Relaxed surfaces of Pd13Ge2 (P-1)

Miller indices refer to the conventional cell with roughly a = 5.1 Å, b = 6.6 Å, c = 7.6 Å, alpha = 69.5°, beta = 78.4°, gamma = 80.9°. A slab's termination, or an adsorbate's site, needn't be the most stable one. Unless it was free, the lattice is the bulk crystal's, which may come from another functional.

A (010) slab (4 Ge and 26 Pd atoms), relaxed in r2SCAN:
30
Lattice="5.0274 0 0 -1.4727 7.3338 0 0 0 25.4392" pbc="T T F"
Pd 2.829 1.75 7.343
Pd -0.548 3.967 7.351
Pd 0.509 6.484 7.497
Ge 0.685 2.15 8.276
Pd 2.001 4.39 8.369
Pd 3.024 7.235 8.515
Pd -0.447 5.207 9.747
Pd 1.871 0.517 9.801
Pd 3.729 2.577 9.759
Pd 1.148 3.16 10.743
Pd 2.111 5.735 10.764
Ge 4.715 0.566 11.003
Pd 2.754 1.559 12.15
Pd 3.833 3.989 12.162
Pd -0.114 6.477 12.256
Pd 0.283 1.792 13.183
Pd 1.363 4.28 13.277
Pd 2.443 6.71 13.289
Ge 1.954 0.368 14.437
Pd 3.086 2.534 14.675
Pd -0.979 5.109 14.696
Pd 4.798 0.418 15.639
Pd 0.616 3.061 15.692
Pd 1.468 5.691 15.68
Pd 2.172 1.034 16.924
Pd 3.196 3.878 17.071
Ge -0.516 6.118 17.163
Pd -0.34 1.785 17.942
Pd 0.717 4.301 18.089
Pd 2.368 6.518 18.097

A (-111) slab (8 Ge and 52 Pd atoms), relaxed in r2SCAN with the first 22 atoms held:
60
Lattice="8.0119 0 0 2.8986 8.3601 0 0 0 27.3541" pbc="T T F"
Pd 1.094 1.175 11.314
Pd 3.73 1.962 11.656
Ge 6.06 2.947 12.049
Pd 8.454 3.84 12.045
Pd 3.171 4.618 12.282
Pd 5.9 5.396 12.519
Ge 8.294 6.289 12.516
Pd 2.612 7.274 12.909
Pd 5.248 8.061 13.25
Pd 7.494 1.528 13.416
Pd 5.085 0.275 13.522
Pd 2.004 2.408 13.832
Pd 4.612 3.086 14.079
Pd 9.542 5.219 14.389
Pd 7.133 3.966 14.495
Pd 4.266 5.793 14.66
Pd 6.902 6.58 15.002
Pd 0.715 0.098 15.392
Ge 9.231 7.565 15.395
Pd 3.444 0.876 15.629
Pd 6.173 1.654 15.866
Ge 8.567 2.547 15.862
Pd 6.279 1.59 7.468
Pd 0.934 2.23 7.703
Pd 3.64 2.958 7.772
Pd 6.118 4.332 7.761
Pd 8.91 4.881 8.049
Pd 3.512 5.646 8.344
Ge 5.731 6.616 8.595
Pd 8.088 7.568 8.656
Pd 10.853 8.291 8.878
Pd 2.618 0.634 9.052
Ge 4.864 1.606 9.381
Pd 7.311 2.675 9.76
Pd 2.08 3.4 9.942
Pd 7.221 5.314 10.067
Pd 4.794 4.036 10.173
Pd 9.753 6.143 10.452
Pd 4.334 6.84 10.719
Pd 6.386 0.495 11.046
Pd 6.829 7.72 11.133
Pd 2.918 3.538 16.212
Pd 5.532 4.297 16.636
Pd 2.642 6.126 16.76
Pd 8.271 4.81 16.917
Pd 5.162 7.013 17.124
Pd 7.786 7.674 17.417
Pd 1.755 1.563 17.725
Pd 7.405 0.205 17.816
Pd 4.504 2.08 17.974
Pd 7.131 2.836 18.525
Pd 3.832 4.693 18.769
Pd 6.601 5.55 18.938
Ge 9.332 3.845 18.983
Pd 9.381 6.272 19.2
Ge 3.801 7.096 19.211
Pd 6.001 8.194 19.46
Pd 5.706 0.601 19.818
Pd 0.538 0.97 20.13
Pd 2.889 2.452 20.1

A (-112) slab (8 Ge and 52 Pd atoms), relaxed in r2SCAN with the first 23 atoms held:
60
Lattice="8.8483 0 0 0.8216 9.6519 0 0 0 24.7352" pbc="T T F"
Pd 2.765 7.03 10.468
Pd 1.12 1.457 10.837
Pd 4.422 4.921 10.803
Ge 7.525 8.096 11.034
Ge 3.635 9.211 11.119
Pd 5.917 2.733 11.35
Pd 9.219 6.198 11.316
Pd 7.574 0.625 11.685
Pd 1.977 3.985 11.77
Pd 5.263 7.365 11.805
Pd 3.416 1.643 12.346
Pd 6.892 5.103 12.389
Pd 1.521 8.564 12.431
Pd 8.522 2.842 12.972
Pd 2.959 6.222 13.007
Pd 6.211 9.582 13.092
Pd 7.868 7.473 13.428
Pd 4.566 4.009 13.461
Ge 1.301 0.995 13.658
Ge 6.26 2.111 13.744
Pd 3.817 8.749 13.941
Pd 0.515 5.285 13.974
Pd 2.172 3.176 14.31
Pd 0.081 0.046 7.344
Pd 3.376 3.431 7.356
Pd 8.197 4.474 7.825
Pd 2.359 7.357 7.813
Pd 4.946 1.183 7.898
Pd 0.996 2.396 8.294
Ge 4.09 5.503 8.416
Pd 7.411 8.592 8.396
Ge 8.982 6.651 8.49
Pd 2.502 0.212 8.727
Pd 5.783 3.688 8.709
Pd 4.925 7.729 8.856
Pd 7.387 1.508 9.106
Pd 1.775 4.852 9.14
Pd 6.871 6.036 9.735
Pd 3.455 2.569 9.832
Pd 0.838 8.75 9.794
Pd 5.044 0.246 10.374
Pd 8.347 3.706 10.391
Pd 7.922 0.294 14.38
Pd 5.433 6.512 14.384
Pd 1.46 7.645 14.943
Pd 6.924 4.204 15.026
Pd 3.985 1.327 15.165
Pd 3.097 5.399 15.611
Pd 6.355 8.731 15.67
Pd 8.855 2.494 15.908
Pd 1.568 0.347 16.033
Ge 4.727 3.578 16.109
Pd 7.956 6.549 16.072
Pd 6.368 1.663 16.248
Ge 0.785 4.739 16.374
Pd 3.916 7.831 16.446
Pd 5.531 5.709 16.932
Pd 8.804 9.047 16.861
Pd 2.514 2.939 16.953
Pd 1.525 6.801 17.431

A (011) slab (4 Ge and 26 Pd atoms), relaxed in r2SCAN:
30
Lattice="5.0274 0 0 -0.4346 8.0001 0 0 0 24.9647" pbc="T T F"
Pd 3.155 5.561 7.406
Pd 0.596 6.825 7.654
Pd 3.497 0.192 7.901
Pd 4.383 2.758 8.087
Ge 1.191 1.174 8.343
Pd 1.918 3.676 8.848
Pd 4.628 5.048 9.594
Pd 2.185 6.422 9.851
Pd -0.297 7.735 10.123
Pd 2.738 1.213 10.328
Pd 0.261 2.401 10.671
Ge 3.182 3.597 10.952
Pd 1.235 4.787 11.783
Pd 3.723 5.972 12.118
Pd 1.323 7.49 12.336
Pd 4.303 0.672 12.629
Pd 1.903 2.19 12.846
Pd 4.39 3.375 13.181
Ge 2.443 4.565 14.013
Pd 0.337 5.761 14.294
Pd 2.888 6.949 14.636
Pd 0.895 0.426 14.842
Pd 3.44 1.74 15.113
Pd 0.998 3.114 15.37
Pd 3.707 4.486 16.116
Ge 4.434 6.988 16.621
Pd 1.242 5.403 16.877
Pd 2.128 7.97 17.064
Pd 0.002 1.337 17.311
Pd 2.47 2.6 17.559

A (02-1) slab (10 Ge and 65 Pd atoms), relaxed in r2SCAN:
75
Lattice="5.0274 0 0 1.0438 17.8666 0 0 0 26.5729" pbc="T T F"
Pd 1.677 4.531 7.422
Pd 5.375 11.387 7.369
Pd 5.187 15.48 7.492
Pd 1.705 8.92 7.906
Pd 3.431 2.493 8.084
Pd 3.27 6.618 8.12
Ge 1.497 13.439 8.052
Pd 0.022 0.007 8.383
Ge 4.61 4.644 8.532
Pd 2.629 15.615 8.607
Pd 2.793 11.276 8.682
Pd 4.274 8.963 8.97
Pd 4.221 13.525 9.064
Pd 0.893 2.438 9.182
Pd 0.811 6.69 9.295
Pd 2.588 0.157 9.42
Pd 2.533 4.551 9.976
Pd 5.343 11.222 9.971
Pd 5.269 15.83 10.166
Ge 3.779 2.132 10.486
Pd 1.889 9.128 10.55
Pd 1.805 13.465 10.509
Pd 3.532 6.919 10.844
Pd 0.358 0.303 11.11
Pd 5.028 4.541 11.055
Ge 3.258 11.55 11.148
Pd 2.839 15.789 11.357
Pd 1.763 2.627 11.786
Pd 4.338 9.359 11.823
Pd 4.474 13.582 11.896
Pd 1.057 6.932 12.052
Pd 2.922 0.189 12.162
Pd 1.219 11.302 12.512
Pd 2.801 4.898 12.724
Pd 4.318 2.489 12.945
Pd 5.498 15.991 12.879
Ge 2.139 8.957 13.022
Pd 2.082 13.793 13.286
Ge 0.981 0.761 13.551
Pd 3.83 7.229 13.628
Pd 3.694 11.594 13.694
Pd 0.319 4.821 13.849
Pd 2.944 16.283 14.061
Pd 5.225 9.53 14.411
Pd 2.063 2.786 14.521
Pd 4.717 14.003 14.677
Pd 3.809 0.36 14.75
Pd 1.357 7.091 14.787
Pd 1.325 11.796 15.216
Ge 5.933 16.035 15.425
Pd 3.119 5.178 15.518
Pd 2.762 9.416 15.463
Pd 4.615 2.8 15.729
Pd 1.231 0.591 16.023
Ge 4.368 7.586 16.087
Pd 2.359 14.12 16.064
Pd 3.922 11.755 16.406
Pd 0.587 5.168 16.596
Pd 3.848 16.363 16.602
Pd 5.559 9.562 17.153
Pd 2.309 3.028 17.278
Pd 2.227 7.28 17.391
Pd 4.97 14.061 17.509
Pd 3.873 0.756 17.603
Pd 1.37 16.31 17.891
Ge 3.537 5.075 18.041
Pd 1.535 11.97 17.966
Pd 3.098 9.711 18.19
Pd 4.877 3.101 18.453
Pd 4.716 7.225 18.489
Ge 2.667 14.146 18.521
Pd 1.415 0.799 18.667
Pd 4.004 12.106 19.081
Pd 1.443 5.188 19.151
Pd 3.816 16.199 19.204

A (1-10) slab (12 Ge and 78 Pd atoms), relaxed in r2SCAN:
90
Lattice="8.8483 0 0 -3.2934 13.8909 0 0 0 25.2209" pbc="T T F"
Pd 6.804 4.041 7.434
Pd 0.788 11.013 7.411
Pd 5.412 13.851 7.414
Pd 0.316 5.416 7.534
Pd 3.106 12.43 7.569
Pd 0.107 2.539 8.174
Pd 2.932 9.527 8.184
Pd 0.24 8.168 8.307
Pd 6.319 1.244 8.355
Pd 4.363 5.031 8.406
Pd -1.652 11.976 8.382
Ge 2.083 4.025 8.509
Pd 6.738 6.601 8.45
Ge 4.906 11.056 8.455
Pd 0.683 13.546 8.482
Pd 3.737 2.24 9.311
Pd 6.535 9.218 9.257
Pd 1.512 0.553 9.53
Ge 5.908 3.387 9.503
Pd 1.873 6.305 9.547
Pd 4.322 7.517 9.484
Ge -0.109 10.3 9.464
Pd 4.503 13.207 9.798
Pd -0.702 4.646 9.876
Pd 2.049 11.575 9.933
Pd 1.296 2.983 10.599
Pd 1.681 8.81 10.621
Pd 4.126 9.963 10.551
Pd 7.708 1.91 10.707
Pd 5.383 0.312 10.838
Pd -0.653 7.255 10.765
Pd 3.452 4.542 10.903
Pd 5.855 5.683 10.903
Pd -2.581 11.513 10.898
Pd -0.22 12.683 10.959
Pd 5.403 2.844 11.838
Pd -0.622 9.804 11.799
Pd 2.953 1.39 11.943
Pd 5.771 8.293 11.855
Pd 3.284 7 11.998
Pd 0.488 0.053 12.065
Pd 0.981 5.344 12.076
Ge 7.552 4.26 12.243
Pd 3.765 12.253 12.199
Ge 1.434 11.29 12.301
Ge 5.408 10.482 12.919
Ge 2.584 3.621 12.978
Pd 3.077 9.52 13.022
Pd 0.306 2.538 13.145
Pd 6.852 0.882 13.223
Pd 0.799 7.829 13.156
Pd 7.182 6.492 13.278
Pd 4.733 5.038 13.382
Pd -1.384 11.969 13.422
Pd 1.071 13.48 13.366
Pd 4.281 2.199 14.318
Pd 6.684 3.34 14.318
Pd -1.786 9.09 14.262
Pd 0.575 10.26 14.323
Pd 4.753 7.57 14.383
Pd 1.94 0.627 14.456
Pd 2.428 5.972 14.514
Pd -0.009 4.899 14.622
Pd 5.161 12.963 14.6
Pd 2.716 11.81 14.67
Pd 1.989 3.236 15.345
Pd 4.793 10.198 15.287
Pd 2.339 8.565 15.423
Pd 5.814 0.365 15.737
Pd 8.262 1.577 15.674
Ge 4.227 4.495 15.718
Pd -0.225 7.329 15.691
Ge -1.898 11.473 15.757
Pd 6.398 5.642 15.91
Pd 0.307 12.555 15.963
Ge -0.796 3.857 16.712
Pd 6.159 8.226 16.739
Pd 3.397 1.281 16.771
Pd 5.772 2.851 16.815
Pd -0.354 9.797 16.838
Ge 1.936 10.717 16.766
Pd 3.816 6.638 16.866
Pd -2.246 13.605 16.914
Pd 1.18 5.342 17.047
Pd 3.91 12.246 17.037
Pd 0.971 2.466 17.686
Pd 3.736 9.343 17.652
Pd 3.332 3.841 17.787
Pd 1.43 7.922 17.807
Pd 6.054 10.76 17.81

A (1-11) slab (8 Ge and 52 Pd atoms), relaxed in r2SCAN:
60
Lattice="8.1499 0 0 0.7261 8.8185 0 0 0 26.4263" pbc="T T F"
Pd 3.963 1.512 7.214
Pd 6.644 1.28 7.577
Pd 1.246 1.423 7.551
Pd 5.646 7.915 7.942
Ge 3.089 8.018 7.871
Pd 8.69 7.686 8
Pd 4.03 5.712 8.306
Pd 6.763 5.559 8.616
Pd 1.337 5.102 8.697
Ge 2.664 3.06 8.816
Pd 5.08 3.232 9.009
Pd 7.77 3.078 9.316
Pd 3.237 0.747 9.673
Pd 0.439 0.624 9.949
Pd 5.915 0.639 9.981
Pd 2.5 7.138 10.109
Pd 5.164 7.071 10.509
Pd 7.899 7.045 10.632
Pd 3.438 4.705 10.817
Ge 0.555 4.742 11.011
Pd 6.212 4.562 11.135
Pd 1.797 2.571 11.252
Pd 4.494 2.287 11.693
Pd 7.213 1.988 11.951
Ge 1.035 8.581 12.188
Pd 3.517 8.719 12.182
Pd 6.271 8.627 12.559
Pd 1.783 6.272 12.651
Pd 4.491 6.196 12.966
Pd 7.146 6.169 13.124
Pd 0.369 3.9 13.302
Pd 3.024 3.873 13.46
Pd 5.732 3.797 13.775
Pd 1.243 1.441 13.867
Pd 3.997 1.35 14.245
Ge 6.479 1.487 14.239
Pd 8.451 8.08 14.475
Pd 3.021 7.782 14.734
Pd 5.718 7.498 15.174
Pd 1.303 5.507 15.291
Ge 6.959 5.327 15.415
Pd 4.077 5.364 15.609
Pd 7.766 3.024 15.794
Pd 2.35 2.998 15.917
Pd 5.015 2.93 16.317
Pd 0.873 0.611 16.446
Pd 6.35 0.627 16.477
Pd 3.551 0.504 16.754
Pd 7.894 6.991 17.111
Pd 2.435 6.837 17.418
Ge 4.85 7.009 17.61
Pd 6.178 4.967 17.729
Pd 0.752 4.51 17.81
Pd 3.485 4.357 18.12
Pd 6.974 2.383 18.426
Pd 1.868 2.154 18.484
Ge 4.426 2.051 18.555
Pd 0.871 8.789 18.849
Pd 6.269 8.646 18.875
Pd 3.551 8.557 19.212
